Relaxed structures: Fm-3m Au(100) on Fm-3m LiI(100)

2 cells of Au(100) on 1 of LiI(100), with [010] along [011]; the film is strained by +2.7% and +2.7% in the plane and −5.0% along its normal. The learned potential PET-MAD placed the film on the substrate, for up to three pairs of terminations. DFT then relaxed up to 6 Å on each side of the interface, with the rest of the substrate held and the rest of the film rigid, and the same atoms of each slab alone.

The interface (12 Au, 7 I and 7 Li atoms), relaxed in r2SCAN+rVV10:
26
Lattice="4.2215 0 0 0 4.2215 0 0 0 44.8" pbc="T T F"
I 2.116 2.107 7.275
Li 0.005 0.001 7.541
Li 2.124 2.118 10.204
I 0.003 4.219 10.335
Li 0 0 13.253
I 2.111 2.111 13.253
I 0 0 16.238
Li 2.111 2.111 16.238
Li 0 0 19.223
I 2.111 2.111 19.223
Li 2.107 2.121 22.109
I 4.221 0.005 22.188
I 2.115 2.109 25.074
Li 0.005 4.216 25.234
Au 3.251 0.985 27.824
Au 1.015 3.221 27.822
Au 1.1 1.068 29.76
Au 3.168 3.136 29.76
Au 3.195 1.042 31.694
Au 1.074 3.162 31.694
Au 1.079 1.046 33.651
Au 3.19 3.157 33.651
Au 3.188 1.044 35.627
Au 1.078 3.155 35.627
Au 1.08 1.044 37.561
Au 3.191 3.155 37.561

The slab of Fm-3m LiI(100) alone (7 I and 7 Li atoms), relaxed in r2SCAN+rVV10:
14
Lattice="4.2215 0 0 0 4.2215 0 0 0 32" pbc="T T F"
I 2.116 2.107 7.032
Li 0.005 0.001 7.298
Li 2.124 2.118 9.961
I 0.003 4.219 10.092
Li 0 0 13.011
I 2.111 2.111 13.011
I 0 0 15.996
Li 2.111 2.111 15.996
Li 0 0 18.981
I 2.111 2.111 18.981
I 4.216 4.22 21.898
Li 2.107 2.113 22.046
Li 0.012 0.013 24.693
I 2.116 2.12 24.968

The strained slab of Fm-3m Au(100) alone (12 Au atoms), relaxed in r2SCAN+rVV10:
12
Lattice="4.2215 0 0 0 4.2215 0 0 0 23.04" pbc="T T F"
Au 3.189 1.047 6.669
Au 1.075 3.159 6.669
Au 1.077 1.048 8.604
Au 3.186 3.158 8.604
Au 3.187 1.048 10.543
Au 1.075 3.159 10.543
Au 1.076 1.049 12.505
Au 3.186 3.159 12.505
Au 3.185 1.046 14.48
Au 1.075 3.157 14.48
Au 1.077 1.046 16.415
Au 3.187 3.157 16.415
